Relaxed point defects in Hg3BeTe4 (P-43m)

Each is one defect in a periodic cell, named by the atoms that it adds and removes. Nearby atoms may have rearranged, and its site needn't be the most stable one. Unless it was free, the lattice is the bulk crystal's, which may come from another functional.

One interstitial Cu atom (Be8CuHg24Te32), relaxed in r2SCAN+rVV10 with the lattice free:
65
Lattice="12.6646 -0.023 0.0009 -0.0231 12.5647 -0.0231 12.6424 12.5187 12.6424" pbc="T T T"
Te 7.814 1.4 1.423
Te 1.394 1.495 1.371
Te 11.254 4.807 1.394
Te 4.888 4.872 1.415
Te 1.424 7.731 1.401
Te 7.706 7.764 1.362
Te 4.907 11.127 1.419
Te 11.237 11.113 1.408
Hg 9.565 6.424 2.941
Hg 6.341 3.099 3.047
Hg 2.995 12.481 2.972
Hg 3.139 6.316 3.116
Hg 9.502 12.51 3.135
Hg 6.312 9.422 3.197
Hg 12.652 9.396 3.164
Hg 12.619 15.684 3.168
Te 7.838 4.892 4.844
Te 4.856 13.894 4.833
Te 14.103 4.849 4.866
Te 4.902 7.661 4.879
Te 11.206 7.669 4.873
Te 7.775 11.126 4.889
Te 14.106 11.104 4.885
Te 11.219 13.947 4.872
Cu 5.609 16.282 5.586
Be 12.647 6.24 6.3
Hg 9.489 9.393 6.318
Hg 15.885 9.399 6.29
Be 12.662 12.536 6.303
Be 6.337 12.557 6.314
Hg 15.711 15.641 6.296
Hg 9.497 15.688 6.28
Be 6.319 18.792 6.297
Te 7.769 7.68 7.746
Te 14.05 7.741 7.684
Te 11.223 11.114 7.734
Te 7.744 14.007 7.721
Te 11.211 17.393 7.73
Te 17.576 11.103 7.753
Te 14.087 13.942 7.769
Te 17.508 17.434 7.793
Hg 9.449 12.533 9.426
Hg 9.469 18.825 9.446
Hg 12.624 9.408 9.492
Hg 19.005 9.37 9.467
Hg 15.822 12.487 9.48
Hg 12.607 15.666 9.463
Hg 18.968 15.665 9.475
Hg 15.605 18.966 9.52
Te 20.422 11.091 11.201
Te 11.197 13.928 11.174
Te 17.56 13.924 11.197
Te 14.058 17.349 11.209
Te 20.418 17.37 11.189
Te 11.208 20.219 11.185
Te 17.538 20.211 11.161
Te 14.072 23.654 11.192
Be 12.641 12.53 12.618
Be 18.991 12.513 12.64
Hg 22.15 15.643 12.585
Hg 15.856 15.661 12.597
Be 12.647 18.793 12.624
Be 18.965 18.782 12.602
Hg 15.829 21.938 12.607
Hg 22.157 21.95 12.579
